Relaxed structures: amorphous SiO2/HfO2 with an oxide layer of 75% Ge and 25% Tc

Each slab has the added oxide between SiO2 below and HfO2 above. Learned potentials melted, quenched and relaxed it. DFT then relaxed only its middle, for up to 12 steps.

A slab (Ge6Hf24O115Si24Tc2), relaxed in r2SCAN:
171
Lattice="10.5 0 0 0 10.5 0 0 0 30" pbc="T T F"
O 3.003 5.303 5.185
O 2.218 7.992 5.218
O 0.328 6.162 5.418
O 0.389 10.054 5.455
O 3.007 0.001 5.747
O 3.948 2.685 5.738
Si 1.937 6.441 5.723
O 8.006 0.011 5.876
O 9.13 8.247 5.944
Si 4.059 4.326 6.03
O 5.602 4.932 5.965
Si 1.809 9.397 5.98
O 8.254 5.712 6.182
Si 9.46 9.825 6.239
Si 9.542 6.713 6.296
Si 3.913 1.186 6.457
O 5.473 0.71 6.613
Si 6.841 5.403 6.962
Si 6.946 0.243 7.119
O 2.064 6.485 7.348
O 3.537 4.511 7.511
O 1.465 8.93 7.543
O 9.767 10.467 7.729
O 6.519 6.773 7.785
O 10.076 6.903 7.822
O 3.166 1.264 7.902
O 7.048 4.171 8.017
O 6.835 9.361 7.989
O 7.665 1.368 8.07
Si 1.074 7.456 8.183
Si 9.141 1.09 8.745
Si 6.793 7.977 8.844
O 10.055 2.446 8.98
Si 3.452 4.287 9.075
Si 3.244 0.513 9.334
O 4.782 3.407 9.406
O 2.029 3.58 9.367
Si 6.364 3.804 9.484
O 3.229 9.38 9.628
O 4.837 0.566 9.825
O 1.168 7.292 9.78
O 8.069 7.77 9.831
O 5.546 8.211 9.844
Si 0.496 3.424 9.891
O 3.589 5.664 9.924
O 8.943 0.34 10.139
O 10.415 4.925 10.064
O 2.006 1.022 10.231
O 6.518 5.205 10.295
Si 4.717 9.491 10.346
O 6.975 2.66 10.496
Si 0.56 6.21 10.847
O 0.502 2.762 11.37
Si 8.402 7.68 11.433
Si 3.421 6.045 11.493
Si 1.265 1.364 11.631
O 9.843 6.938 11.638
Si 9.068 0.183 11.731
O 1.826 5.676 11.771
Si 6.405 5.419 11.899
O 3.427 7.601 11.91
O 5.014 9.666 11.94
O 0.158 0.27 12.107
Si 7.087 2.542 12.135
O 8.493 9.191 12.07
O 4.779 5.447 12.246
O 7.226 6.805 12.187
O 8.289 1.458 12.408
O 7.151 4.13 12.6
O 2.42 1.595 12.722
O 5.889 1.967 13.091
Ge 4.209 8.62 13.07
O 3.006 9.548 13.913
Ge 2.719 0.741 14.189
O 5.12 7.858 14.339
Si 5.615 1.464 14.61
O 10.134 4.585 14.84
O 6.052 10.413 14.789
O 4.029 1.589 14.952
O 1.244 0.72 15.092
Ge 5.572 8.958 15.649
O 9.503 9.572 15.586
O 6.433 2.357 15.706
Ge 0.677 9.877 16.064
O 1.494 8.348 16.16
O 7.051 8.299 16.303
Tc 9.855 4.17 16.425
O 9.103 2.539 16.488
O 3.766 6.234 16.573
O 6.173 5.219 16.674
O 4.34 9.166 16.861
Ge 8.366 9.293 16.861
Ge 7.415 2.104 17.116
O 8.712 5.224 17.083
O 0.833 4.37 17.326
O 7.621 0.375 17.434
Hf 2.888 7.818 17.457
O 0.729 0.032 17.641
Tc 4.946 5.546 17.77
O 4.2 4.119 18.229
O 7.131 3.154 18.443
O 8.864 8.819 18.447
O 1.963 6.508 18.887
O 4.402 7.058 18.85
O 2.687 8.996 19.145
O 6.321 5.804 19.177
O 6.023 0.914 19.405
O 2.778 0.994 19.424
O 9.703 3.598 19.351
O 9.563 6.157 19.377
O 6.085 8.91 19.38
O 9.58 0.714 19.534
Hf 0.76 5.031 19.484
Hf 8.02 4.784 19.577
Hf 7.726 10.144 19.644
Hf 1.026 10.366 19.552
Hf 4.423 10.1 19.716
O 1.378 3.555 20.614
O 4.497 3.369 20.744
Hf 5.923 7.31 20.684
Hf 2.692 7.385 20.715
O 0.685 8.69 20.661
Hf 9.585 2.182 20.843
Hf 2.85 2.321 20.93
Hf 6.103 2.284 20.883
Hf 9.558 7.518 20.881
O 7.794 3.438 21.041
O 7.987 8.693 21.011
O 4.276 8.677 21.115
O 7.796 6.121 21.245
O 7.857 0.929 21.319
O 0.883 1.044 21.305
O 0.907 6.141 21.27
O 4.273 6.178 21.301
O 4.442 0.835 21.377
O 2.611 7.289 22.947
O 6.115 7.293 22.946
O 9.618 7.29 22.944
O 2.611 2.042 22.963
O 6.108 2.042 22.96
O 9.609 2.044 22.96
O 2.614 4.76 23.146
O 6.113 4.763 23.139
O 9.613 4.762 23.144
O 9.614 10.016 23.148
O 2.612 10.015 23.151
O 6.111 10.016 23.154
Hf 0.863 0.631 23.442
Hf 4.362 0.632 23.447
Hf 7.863 0.632 23.444
Hf 0.864 5.877 23.427
Hf 4.363 5.879 23.425
Hf 7.863 5.88 23.425
Hf 2.613 3.295 24.545
Hf 6.112 3.298 24.54
Hf 9.611 3.296 24.542
Hf 2.612 8.538 24.535
Hf 6.113 8.54 24.536
Hf 9.615 8.539 24.532
O 0.858 1.997 24.917
O 4.364 2 24.92
O 7.86 2.002 24.916
O 0.863 7.241 24.902
O 4.366 7.247 24.898
O 7.865 7.247 24.898
O 0.863 4.44 24.96
O 4.364 4.444 24.96
O 7.86 4.446 24.959
O 0.863 9.684 24.964
O 4.359 9.687 24.969
O 7.866 9.688 24.965

A slab (Ge6Hf24O115Si24Tc2), relaxed in r2SCAN:
171
Lattice="10.5 0 0 0 10.5 0 0 0 30" pbc="T T F"
O 0.218 3.483 5.349
O 7.656 1.917 5.422
O 2.867 2.865 5.387
O 5.545 3.432 5.353
O 0.972 0.906 5.485
O 0.403 8.743 5.542
O 8.999 10.304 5.542
O 10.279 6.094 5.659
O 8.203 4.44 5.758
Si 1.363 2.436 5.876
Si 7.058 3.302 5.97
Si 9.795 4.607 6.109
O 2.228 7.192 6.072
Si 0.024 10.211 6.063
Si 4.264 2.882 6.233
Si 7.805 0.562 6.287
Si 0.621 7.326 6.282
O 6.435 10.212 6.283
O 4.045 9.175 6.532
O 4.459 1.349 6.762
Si 3.308 7.849 7.08
Si 5.028 10.358 7.065
O 4.31 6.599 7.37
O 1.403 2.57 7.497
O 6.815 3.069 7.541
O 4.238 3.925 7.49
O 10.083 4.404 7.721
O 0.079 10.281 7.701
O 8.265 0.832 7.832
O 2.075 5.135 7.902
O 0.199 7.421 7.867
Si 3.682 5.298 8.124
Si 1.043 3.939 8.297
O 2.537 8.238 8.469
O 5.268 10.115 8.644
Si 9.358 0.05 8.753
Si 6.971 3.345 9.086
O 7.097 4.947 9.215
Si 1.12 7.961 9.162
O 8.599 9.221 9.274
O 4.136 5.39 9.668
O 8.322 2.77 9.77
O 1.03 3.601 9.882
O 9.862 0.819 10.045
O 5.763 2.716 9.995
O 0.828 9.296 10.136
Si 5.23 9.624 10.171
O 8.417 6.9 10.294
O 6.25 8.36 10.252
O 1.614 7.005 10.399
Si 7.861 8.4 10.448
Si 7.574 5.587 10.624
O 3.717 9.389 10.695
Si 0.439 0.114 11.041
O 6.032 0.253 11.007
O 1.568 1.284 11.208
Si 4.642 5.69 11.173
Si 0.975 2.812 11.302
Si 5.937 1.816 11.352
Si 8.542 3.03 11.366
O 6.215 5.769 11.444
Ge 2.765 8.043 11.367
O 8.492 4.635 11.541
O 4.108 7.057 11.776
O 9.982 2.612 11.893
O 8.247 8.851 11.94
O 7.311 2.271 12.107
O 4.054 4.555 12.139
O 4.63 1.963 12.275
O 1.656 3.702 12.451
O 10.282 10.295 12.482
O 2.018 8.36 12.858
Si 2.893 4.367 13.206
Si 9.245 9.225 13.156
O 10.084 8.07 13.869
Ge 4.348 1.774 13.963
O 2.508 5.615 14.184
O 3.284 0.423 14.273
O 3.497 3.315 14.326
O 6.999 7.373 14.306
O 8.153 9.764 14.318
Hf 1.379 7.395 14.504
O 5.731 1.639 14.95
O 5.441 9.367 15.14
O 9.656 2.705 15.366
Tc 7.115 8.605 15.406
O 2.568 8.517 15.636
Ge 3.723 9.792 15.552
O 5.438 5.334 15.677
O 0.317 6.491 15.997
O 1.596 3.726 16.133
O 1.097 0.941 16.186
Hf 3.622 4.662 16.164
O 8.593 8.148 16.28
Tc 0.451 2.477 16.398
Hf 5.71 1.691 16.938
O 6.244 7.692 16.877
O 4.263 3.069 16.985
Ge 6.335 5.938 17.029
O 3.906 0.15 17.06
O 7.162 0.02 17.231
O 7.204 2.905 17.345
O 8.024 5.504 17.372
O 3.04 6.054 17.424
Hf 9.738 6.873 17.491
O 10.379 2.674 18.089
O 5.476 5.377 18.45
Hf 8.473 3.656 18.564
O 0.822 7.467 18.591
O 9.289 9.038 18.729
Ge 8.082 10.343 18.697
O 9.912 5.208 18.832
O 5.063 1.373 18.908
O 4.388 8.577 18.89
Hf 2.823 7.038 19.087
Hf 3.461 10.458 19.137
O 8.662 1.477 19.302
O 1.815 1.13 19.474
O 2.142 8.984 19.948
O 7.2 3.639 20.127
O 6.971 10.122 20.068
Hf 0.136 1.639 20.234
O 1.945 5.559 20.163
Hf 0.219 8.619 20.235
O 6.914 6.919 20.317
Ge 0.271 5.259 20.442
Hf 5.796 5.256 20.371
Hf 5.736 8.496 20.384
Hf 6.041 1.892 20.476
O 10.065 3.563 20.761
O 4.344 6.792 20.795
O 4.755 3.375 20.88
O 9.955 6.822 20.891
O 4.509 10.415 20.892
O 9.977 10.397 20.899
O 0.469 1.643 22.499
O 5.718 1.642 22.497
O 0.47 5.144 22.5
O 5.72 5.145 22.499
O 0.469 8.643 22.498
O 5.72 8.643 22.5
O 3.191 1.641 22.693
O 8.441 1.641 22.692
O 3.19 5.139 22.694
O 8.442 5.14 22.694
O 3.192 8.639 22.694
O 8.441 8.64 22.694
Hf 4.305 3.39 22.982
Hf 9.556 3.39 22.982
Hf 4.306 6.89 22.983
Hf 9.555 6.891 22.983
Hf 4.304 10.39 22.982
Hf 9.555 10.39 22.981
Hf 1.719 1.639 24.082
Hf 6.968 1.639 24.082
Hf 1.719 5.138 24.085
Hf 6.97 5.138 24.084
Hf 1.72 8.637 24.084
Hf 6.969 8.638 24.083
O 0.423 3.393 24.456
O 2.865 3.389 24.508
O 5.674 3.393 24.454
O 8.115 3.388 24.507
O 0.423 6.894 24.459
O 2.864 6.886 24.507
O 5.672 6.893 24.458
O 8.114 6.888 24.506
O 0.423 10.392 24.456
O 2.865 10.388 24.505
O 5.673 10.394 24.455
O 8.115 10.388 24.505

A slab (Ge6Hf24O115Si24Tc2), relaxed in r2SCAN:
171
Lattice="10.5 0 0 0 10.5 0 0 0 30" pbc="T T F"
O 1.528 5.65 5.285
O 10.086 7.745 5.385
O 4.692 8.739 5.426
O 2.846 0.21 5.534
O 2.357 2.89 5.487
O 7.409 8.107 5.473
O 0.362 1.265 5.561
O 3.949 4.829 5.91
O 2.122 8.178 5.905
Si 1.901 1.433 6.048
Si 2.369 4.428 6.04
Si 0.961 7.053 5.967
O 8.904 10.155 5.954
Si 8.849 8.543 6.106
Si 3.306 9.261 6.133
O 8.444 2.309 6.186
O 6.804 4.389 6.199
Si 5.981 8.136 6.237
Si 9.491 1.085 6.406
Si 5.364 5.053 6.68
O 5.612 6.641 6.72
Si 8.04 3.655 7.009
O 9.398 4.539 7.261
O 1.598 4.3 7.496
O 0.579 6.617 7.484
O 6.166 9.104 7.544
O 1.927 1.31 7.681
O 8.875 8.168 7.68
O 3.611 9.394 7.732
O 9.86 1.13 7.993
Si 0.256 5.11 7.999
O 5.057 4.369 8.111
O 7.438 3.297 8.486
Si 4.966 9.235 8.623
Si 0.757 1.27 8.798
Si 6.098 3.81 9.201
Si 8.787 8.38 9.275
O 4.805 7.887 9.538
O 0.138 5.318 9.601
O 1.085 10.445 9.68
O 5.092 10.445 9.694
O 0.653 2.504 9.81
O 8.196 9.809 9.807
O 7.807 7.246 9.872
O 10.263 8.194 9.901
O 5.296 2.691 10.017
O 6.595 4.992 10.133
O 2.308 8.113 10.269
Si 1.007 9.045 10.489
Si 3.795 7.85 10.823
Si 7.48 6.071 10.914
O 2.819 2.95 11.122
Si 10.447 5.455 11.211
Si 1.236 2.781 11.301
Si 5.062 10.404 11.334
Si 4.393 2.758 11.357
Si 8.076 10.163 11.395
O 8.856 5.48 11.511
O 3.925 6.43 11.585
O 8.803 1.073 11.742
O 0.6 4.14 11.841
O 4.197 9.11 11.789
O 6.555 10.25 11.895
O 4.516 1.274 12
O 6.488 6.393 12.146
O 0.886 9.388 12.064
O 4.957 4.023 12.18
O 0.646 6.589 12.174
O 8.711 8.94 12.251
O 0.734 1.735 12.421
Si 5.072 5.631 12.432
Si 9.721 1.548 13.02
Ge 10.119 9.221 13.26
O 9.09 2.815 13.775
O 9.798 0.266 14.04
O 4.9 5.722 14.004
Ge 0.784 6.562 13.953
O 10.333 7.957 14.413
O 2.003 9.692 14.519
O 0.062 5.176 14.729
O 2.33 6.677 14.689
O 7.561 8.644 15.13
O 4.694 10.247 15.093
Hf 9.01 4.192 15.209
Hf 3.925 5.956 15.595
O 7.749 5.571 15.689
Hf 6.621 10.223 15.657
O 7.282 1.645 15.815
Tc 3.017 10.192 15.755
O 2.543 1.219 16.218
O 4.078 4.154 16.383
O 5.215 7.129 16.378
Hf 7.143 7.282 16.571
O 9.172 3.344 17.081
O 2.903 9.068 17.067
O 6.458 9.395 17.343
Ge 7.756 2.263 17.355
O 9.454 7.745 17.676
Ge 4.667 3.695 17.932
O 6.564 3.457 18.015
O 10.241 10.254 18.155
O 7.867 0.986 18.465
O 4.214 2.222 18.573
O 6.969 7.242 18.614
O 0.865 5.565 18.734
O 1.937 0.327 18.832
O 4.733 5.109 18.915
Tc 9.902 8.812 18.926
O 4.515 10.278 19.022
Hf 10.046 4.147 19.066
O 8.165 5.124 19.163
O 0.576 2.592 19.325
Hf 6.036 8.996 19.344
Ge 2.897 9.429 19.283
O 1.261 8.35 19.406
O 3.98 7.934 19.5
O 8.243 9.263 19.579
Ge 7.083 3.796 19.851
O 8.605 2.884 20.123
Hf 4.492 1.351 20.429
Hf 8.123 0.914 20.486
Hf 1.33 1.258 20.491
Hf 4.627 6.289 20.481
Hf 1.058 6.436 20.473
Hf 7.929 6.684 20.467
O 9.758 7.596 20.516
O 6.226 2.421 20.568
O 9.962 0.16 20.922
O 6.227 7.651 20.922
O 6.356 10.387 20.896
O 2.913 2.342 20.954
O 6.444 5.085 20.965
O 10.09 5.075 20.959
O 2.839 5.583 20.976
O 2.91 10.16 21.009
O 1.134 1.061 22.637
O 4.635 1.06 22.639
O 8.137 1.062 22.638
O 1.137 6.309 22.636
O 4.636 6.31 22.634
O 8.135 6.312 22.636
O 1.139 3.784 22.833
O 4.638 3.783 22.834
O 8.137 3.785 22.832
O 1.142 9.035 22.834
O 4.638 9.033 22.834
O 8.137 9.035 22.833
Hf 2.888 4.898 23.121
Hf 6.388 4.899 23.12
Hf 9.888 4.898 23.119
Hf 2.89 10.148 23.124
Hf 6.388 10.149 23.123
Hf 9.889 10.148 23.121
Hf 1.138 2.312 24.222
Hf 4.638 2.313 24.223
Hf 8.138 2.313 24.221
Hf 1.139 7.562 24.221
Hf 4.637 7.561 24.221
Hf 8.137 7.562 24.221
O 2.886 1.02 24.593
O 6.387 1.02 24.593
O 9.888 1.016 24.594
O 6.388 3.46 24.648
O 9.888 3.458 24.644
O 2.89 6.269 24.59
O 6.386 6.269 24.591
O 9.886 6.266 24.591
O 6.387 8.71 24.649
O 9.888 8.707 24.644
O 2.888 3.461 24.651
O 2.888 8.71 24.652

A slab (Ge6Hf24O115Si24Tc2), relaxed in r2SCAN:
171
Lattice="10.5 0 0 0 10.5 0 0 0 30" pbc="T T F"
O 2.196 9.582 5.232
O 3.457 1.497 5.371
O 4.907 9.695 5.39
O 2.229 6.995 5.517
O 3.56 4.339 5.614
O 10.252 8.343 5.747
Si 3.481 10.419 5.802
Si 1.383 8.343 5.951
O 7.583 8.795 6.002
Si 3.714 2.834 6.301
Si 2.72 5.62 6.281
O 10.402 2.577 6.512
Si 6.082 9.27 6.467
O 9.355 0.16 6.587
O 1.267 4.969 6.601
Si 9.071 9.065 6.658
O 5.261 2.635 6.821
O 6.335 0.138 7.282
Si 0.986 3.529 7.275
O 5.471 8.047 7.331
Si 9.438 1.567 7.368
O 2.467 2.821 7.398
O 3.37 10.364 7.442
O 7.912 2.169 7.52
O 3.667 6.087 7.527
Si 6.341 1.71 7.637
O 1.453 8.596 7.557
O 9.073 8.654 8.246
Si 4.519 7.212 8.339
Si 2.511 9.425 8.46
O 0.241 3.894 8.649
O 10.253 1.353 8.762
O 9.43 6.233 8.987
O 3.45 8.221 9.05
O 5.977 1.778 9.232
O 5.547 6.456 9.284
O 1.724 10.324 9.544
Si 10.292 5.034 9.632
Si 9.319 7.769 9.57
O 6.854 4.111 9.755
Si 0.663 0.961 10.03
Si 5.919 5.313 10.329
Si 6.73 2.607 10.409
O 0.18 8.047 10.438
O 1.11 5.502 10.464
O 1.568 2.197 10.629
O 8.085 7.981 10.573
O 8.104 1.887 10.827
O 4.544 4.711 10.946
O 9.598 4.441 11.023
O 10.197 0.584 11.279
O 6.757 5.973 11.519
O 5.958 2.758 11.826
Si 7.183 7.486 11.836
Si 0.835 8.145 11.935
O 2.217 8.962 11.94
O 5.959 8.527 12.047
Si 8.869 1.163 12.072
Si 2.051 2.276 12.176
Tc 0.419 5.077 12.232
Si 4.766 3.769 12.264
O 3.498 2.825 12.444
O 1.341 6.609 12.524
O 8.132 10.452 12.798
O 1.914 0.852 12.866
O 1.138 3.551 12.851
O 10.29 8.659 12.993
Si 2.618 9.92 13.208
O 9.124 2.229 13.32
O 9.706 5.492 13.265
O 7.908 7.404 13.263
O 4.223 10.063 13.362
O 5.034 4.664 13.548
Ge 5.375 8.79 13.694
Hf 8.649 8.997 14.067
O 4.707 7.263 14.159
O 2.052 9.177 14.521
O 6.612 2.262 14.551
Si 4.634 5.737 14.712
O 8.347 4.389 14.759
Tc 8.165 2.722 14.932
O 6.592 9.283 14.916
O 3.074 5.505 15.046
O 2.391 1.057 15.482
O 0.447 6.348 15.793
O 9.429 8.737 15.831
O 5.653 5.503 15.913
O 8.857 1.546 16.098
Ge 2.522 9.883 16.074
O 1.539 3.587 16.196
Ge 1.836 5.322 16.263
O 4.175 9.585 16.451
Si 2.47 2.27 16.59
Ge 0.075 7.822 16.713
O 7.586 3.413 16.849
O 3.987 2.688 16.888
Hf 6.093 9.726 16.987
Ge 6.789 5.002 17.142
O 1.48 8.888 17.128
O 6.054 1.112 17.513
O 7.755 6.409 17.457
O 1.755 1.43 17.788
O 2.212 6.081 17.752
O 7.887 9.905 17.98
Hf 8.041 1.492 18.175
O 5.793 4.588 18.547
O 10.205 7.653 18.452
O 5.93 8.333 18.458
Hf 4.906 2.535 18.688
O 10.224 3.626 18.988
Hf 7.915 7.596 19.125
O 3.334 8.768 19.118
O 2.931 3.364 19.191
Hf 1.796 7.406 19.187
O 9.681 0.976 19.399
Hf 1.077 2.26 19.423
O 6.918 2.556 19.439
O 4.264 1.034 19.817
Ge 4.886 7.704 19.773
O 3.642 6.457 19.933
O 8.534 5.866 20.003
O 6.319 6.683 20.213
O 1.236 5.934 20.427
Hf 6.783 4.556 20.495
Hf 3.001 4.682 20.64
Hf 10.05 4.753 20.587
Hf 3.213 10.149 20.606
O 1.446 0.711 20.679
Hf 10.195 9.987 20.665
O 8.659 8.722 20.756
O 1.289 8.704 20.862
O 4.896 3.828 20.989
O 4.783 8.814 21.136
O 1.312 3.483 21.154
O 8.431 3.614 21.198
O 3.135 4.742 22.746
O 6.638 4.744 22.745
O 10.136 4.743 22.744
O 3.132 9.99 22.726
O 6.635 9.991 22.728
O 10.136 9.991 22.727
O 3.14 2.217 22.935
O 6.639 2.219 22.936
O 10.137 2.22 22.935
O 3.137 7.465 22.929
O 6.637 7.465 22.928
O 10.136 7.465 22.927
Hf 1.389 3.334 23.231
Hf 4.888 3.334 23.232
Hf 8.388 3.335 23.231
Hf 1.387 8.582 23.211
Hf 4.888 8.582 23.211
Hf 8.387 8.581 23.211
Hf 3.138 0.743 24.314
Hf 6.639 0.745 24.315
Hf 10.138 0.745 24.314
Hf 3.137 6.002 24.325
Hf 6.636 6.001 24.325
Hf 10.137 6.001 24.324
O 1.385 4.709 24.7
O 4.887 4.71 24.699
O 8.386 4.709 24.7
O 1.386 7.151 24.744
O 4.887 7.152 24.746
O 8.386 7.151 24.746
O 1.388 9.956 24.679
O 4.886 9.956 24.678
O 8.39 9.954 24.679
O 1.389 1.895 24.75
O 4.89 1.894 24.753
O 8.388 1.894 24.753

A slab (Ge6Hf24O115Si24Tc2), relaxed in r2SCAN:
171
Lattice="10.5 0 0 0 10.5 0 0 0 30" pbc="T T F"
O 2.8 1.732 5.188
O 3.78 4.45 5.281
O 2.109 9.531 5.42
O 5.702 6.305 5.536
O 2.849 6.98 5.613
Si 4.111 5.93 5.932
Si 3.501 2.99 5.97
O 8.087 7.658 6.006
Si 2.239 0.499 6.118
O 0.204 7.961 6.318
Si 1.842 8.138 6.262
O 8.111 5.045 6.409
Si 7.133 6.383 6.408
O 0.777 1.049 6.545
O 4.866 2.257 6.46
O 9.102 10.183 6.524
O 8.94 2.442 6.833
Si 9.228 8.556 6.776
Si 9.775 1.052 7.133
O 2.535 3.349 7.235
O 3.264 0.193 7.4
Si 8.142 3.76 7.434
O 4.159 5.885 7.556
O 6.579 3.515 7.712
O 2.259 8.384 7.831
Si 5.511 2.351 7.935
O 6.653 6.576 7.95
O 4.837 8.443 7.964
Si 3.508 9.333 8.294
Si 5.133 6.892 8.399
O 8.918 8.432 8.366
O 6.283 1.079 8.58
O 9.939 0.973 8.752
Si 2.794 3.078 8.804
O 8.663 4.085 8.945
O 4.367 2.756 9.003
O 1.871 1.833 9.194
O 2.315 4.238 9.804
O 3.7 9.876 9.761
Si 0.584 1.188 9.882
O 4.86 6.466 9.919
Si 8.53 8.719 9.899
Si 6.931 0.981 10.091
O 7.887 10.191 10.099
Si 7.989 3.912 10.438
O 7.728 2.297 10.582
O 6.463 4.486 10.607
O 1.201 10.377 10.598
O 7.498 7.702 10.657
O 9.911 8.533 10.684
O 5.662 0.725 11.079
O 10.491 2.076 11.107
Si 5.263 5.452 11.131
Si 4.553 10.056 11.111
Si 2.297 4.494 11.407
O 5.221 8.663 11.44
O 9.011 4.632 11.515
O 1.093 5.575 11.592
O 3.871 4.832 11.725
Si 6.482 7.816 11.931
Si 1.845 10.116 12.067
O 3.42 10.332 12.197
O 5.947 6.341 12.305
Si 10.217 8.454 12.263
O 1.841 3.261 12.409
Si 10.148 5.468 12.374
O 1.32 8.65 12.508
Si 0.642 2.164 12.608
O 9.697 6.998 12.734
O 9.5 9.73 12.947
O 1.328 0.77 13.066
O 7.06 8.527 13.251
O 9.904 2.117 13.698
O 10.472 4.816 13.814
Ge 9.298 0.509 14.121
O 7.555 0.717 14.154
Ge 6.643 9.756 14.41
O 4.95 10.193 14.388
O 2.517 6.426 14.813
Hf 0.892 5.446 15.455
Ge 3.742 0.085 15.619
O 2.607 9.237 15.584
O 9.707 10.175 15.614
O 2.838 1.515 15.759
O 4.477 4.638 15.762
O 7.071 8.991 15.929
Ge 2.822 7.59 16.08
O 9.537 6.08 16.255
O 6.403 2.788 16.412
O 9.055 3.483 16.454
O 1.466 3.954 16.501
O 6.997 5.302 16.615
Tc 5.296 3.896 16.998
O 1.38 7.008 16.979
O 4.358 7.487 17
O 4.736 0.029 17.094
Tc 8.59 4.903 17.192
Ge 9.659 0.059 17.311
Hf 5.845 8.891 17.4
O 0.343 1.272 17.476
Hf 1.935 2.285 17.456
O 4.134 2.757 17.758
O 8.189 0.871 17.896
O 9.841 9.281 18.484
O 5.437 4.889 18.567
O 9.975 5.524 18.648
O 7.968 4.235 18.778
O 2.837 0.477 18.946
O 6.197 7.567 18.901
O 2.752 5.495 18.997
Hf 1.147 6.691 18.998
O 2.746 8.091 18.977
O 6.1 10.116 19.055
Hf 4.671 1.137 19.243
O 1.655 2.996 19.339
Hf 4.335 6.82 19.276
Ge 8.1 1.413 19.553
O 6.56 2.235 19.691
O 9.363 2.449 20.123
O 4.357 2.899 20.392
Hf 6.12 4.117 20.422
Hf 9.554 4.371 20.356
Hf 2.604 9.547 20.42
Hf 2.707 4.093 20.472
O 0.8 7.926 20.525
Hf 9.758 9.161 20.522
Hf 6.386 8.869 20.606
O 8.041 0.14 20.812
O 8.143 8.029 20.756
O 4.481 8.098 20.786
O 0.895 5.235 20.884
O 4.547 5.42 20.907
O 4.378 0.163 20.98
O 7.833 5.133 21.034
O 0.887 10.494 20.98
O 2.677 4.186 22.605
O 6.177 4.185 22.607
O 9.677 4.187 22.609
O 2.678 9.435 22.606
O 6.177 9.436 22.607
O 9.676 9.437 22.605
O 2.677 1.462 22.802
O 6.178 1.463 22.803
O 9.677 1.464 22.803
O 2.677 6.713 22.804
O 6.179 6.712 22.803
O 9.678 6.715 22.8
Hf 4.427 0.35 23.09
Hf 0.926 0.351 23.088
Hf 7.926 0.351 23.09
Hf 0.927 5.601 23.091
Hf 4.427 5.601 23.091
Hf 7.928 5.6 23.091
Hf 2.678 2.936 24.189
Hf 6.177 2.938 24.191
Hf 9.678 2.936 24.191
Hf 2.678 8.186 24.191
Hf 6.179 8.185 24.19
Hf 9.678 8.185 24.189
O 0.926 1.79 24.614
O 4.427 1.79 24.615
O 7.928 1.792 24.616
O 0.93 4.231 24.563
O 4.423 4.231 24.564
O 7.924 4.232 24.565
O 0.926 7.04 24.616
O 4.428 7.04 24.615
O 7.93 7.04 24.616
O 0.925 9.481 24.561
O 4.427 9.48 24.564
O 7.926 9.481 24.563
